Relaxed point defects in CdSb2O6 (P2)

Each is one defect in a periodic cell, named by the atoms that it adds and removes. Nearby atoms may have rearranged, and its site needn't be the most stable one. Unless it was free, the lattice is the bulk crystal's, which may come from another functional.

One Cd vacancy (Cd15O96Sb32, charge -2), loosely relaxed in r2SCAN+rVV10:
143
Lattice="0.0977 8.963 -9.4686 -0.0977 8.963 9.4686 10.3092 8.963 -0.0137" pbc="T T T"
O 9.435 16.276 -8.352
O 4.473 13.459 -8.334
O 6.834 14.917 -8.281
Sb 2.656 10.384 -7.181
Sb 5.215 12.134 -7.15
Sb 7.776 16.194 -7.122
O 3.376 8.849 -6.122
O 3.646 11.718 -6.057
O 8.553 17.781 -6.11
O 1.062 10.685 -6.031
O 0.993 7.332 -5.886
O 5.912 13.499 -5.876
O 3.57 14.93 -5.896
O 8.718 14.914 -5.942
O 6.156 16.304 -5.858
Cd 0.059 9.194 -4.752
Cd 5.19 9.188 -4.786
Cd 2.631 13.117 -4.767
Sb 10.356 14.987 -4.758
Cd 7.782 13.125 -4.745
Sb 5.206 14.986 -4.732
O 1.683 5.968 -3.58
O 4.25 7.344 -3.644
O 4.482 13.499 -3.585
O 9.65 13.499 -3.613
O 4.26 16.294 -3.59
O 9.406 16.304 -3.631
O 9.633 22.461 -3.586
O 4.206 10.687 -3.461
O 1.685 14.913 -3.531
O 6.844 14.913 -3.547
O 9.342 19.655 -3.47
O 1.856 8.822 -3.387
O 1.622 11.743 -3.416
O 6.774 11.741 -3.425
O 7.008 17.781 -3.378
Sb 2.612 7.228 -2.372
Sb 2.592 10.34 -2.373
Sb 7.751 10.343 -2.378
Sb 5.17 12.108 -2.372
Sb 2.605 16.219 -2.369
Sb 7.786 16.194 -2.366
Sb 7.726 19.317 -2.369
Sb 10.32 21.068 -2.376
Sb 0.039 3.172 -2.326
O 3.349 8.836 -1.364
O 8.469 8.818 -1.354
O 8.5 17.801 -1.365
O 0.973 10.674 -1.281
O 6.129 10.679 -1.289
O 3.557 11.744 -1.324
O 8.703 11.748 -1.331
O 3.346 17.782 -1.33
O 6.132 19.647 -1.265
O 8.712 20.712 -1.322
O 3.495 5.945 -1.242
O 3.526 14.918 -1.193
O 8.728 14.917 -1.207
O 8.675 23.876 -1.201
O 0.78 4.496 -1.141
O 0.978 7.323 -1.144
O 6.077 7.273 -1.122
O 0.707 13.488 -1.142
O 5.865 13.49 -1.15
O 0.952 16.279 -1.135
O 6.128 16.275 -1.136
Sb 0.133 5.943 -0.002
Sb 5.022 5.944 -0.004
Cd 5.164 9.129 -0.014
Cd 10.293 9.151 -0.008
Cd 2.578 13.144 -0.003
Cd 7.754 13.168 -0.012
Sb 5.159 14.981 -0.005
Cd 5.172 18.115 -0.012
Cd 10.301 18.091 -0.006
Cd 7.711 22.132 -0.009
Sb 10.306 23.944 -0.014
O 4.178 7.324 1.137
O 4.449 13.488 1.136
O 9.601 13.502 1.144
O 9.388 16.236 1.102
O 4.203 16.278 1.129
O 9.6 22.453 1.13
O 1.661 5.944 1.234
O 9.333 10.683 1.246
O 1.631 14.918 1.186
O 6.79 14.912 1.181
O 1.638 2.827 1.263
O 6.965 8.838 1.345
O 4.183 10.674 1.275
O 1.599 11.744 1.317
O 6.753 11.748 1.303
O 1.81 17.782 1.323
O 6.996 17.78 1.334
O 4.233 19.593 1.292
O 9.336 19.642 1.269
O 6.762 20.711 1.31
O 1.806 8.835 1.358
Sb 0.046 3.155 2.318
Sb 7.739 10.354 2.35
Sb 7.753 16.196 2.339
Sb 2.543 7.227 2.366
Sb 2.564 10.34 2.366
Sb -0.014 12.108 2.365
Sb 5.145 12.105 2.357
Sb 2.551 16.219 2.362
Sb 7.714 19.306 2.357
O 3.3 8.821 3.38
O 3.534 11.742 3.41
O 8.723 11.754 3.374
O 8.479 17.788 3.364
O 6.114 19.67 3.444
O 8.691 20.703 3.404
O 0.95 10.688 3.455
O 6.122 10.692 3.451
O 3.471 14.913 3.525
O 8.626 14.907 3.547
O 0.656 4.536 3.612
O 0.905 7.343 3.637
O 0.674 13.499 3.578
O 5.831 13.498 3.567
O 6.082 16.287 3.577
Cd 5.097 9.193 4.746
Cd 7.683 13.093 4.724
Sb 5.11 14.989 4.712
Sb 10.257 14.989 4.738
Cd -0.034 9.189 4.778
Cd 2.525 13.118 4.759
O 4.402 13.5 5.851
O 6.741 14.907 5.902
O 9.285 16.288 5.871
O 4.094 10.686 6.025
O 9.254 19.67 6.004
O 1.779 8.849 6.114
O 1.511 11.719 6.051
O 6.644 11.754 6.076
O 6.888 17.788 6.084
Sb 5.012 12.118 7.144
Sb 7.614 16.196 7.11
Sb 2.5 10.384 7.174
O 0.825 10.629 8.169
O 3.42 11.789 8.2
O 5.766 13.503 8.304
